Relaxed crystal structures

HfAsTe (Immm), relaxed in r2SCAN:
{"group": "Immm", "cell": {"a": 3.723, "b": 5.409, "c": 13.408}, "sites": [["Hf", "4i", 0, 0, 0.3805], ["As", "4g", 0, 0.2425, 0], ["Te", "4j", 0.5, 0, 0.2098]]}

K2Mg2O3 (P21/c), relaxed in r2SCAN:
{"group": "P2_1/c", "cell": {"a": 5.864, "b": 6.195, "c": 6.315, "beta": 113.79}, "sites": [["K", "4e", 0.1794, 0.1286, 0.4275], ["Mg", "4e", 0.3371, 0.6071, 0.576], ["O", "2a", 0, 0, 0], ["O", "4e", 0.4171, 0.6427, 0.2948]]}
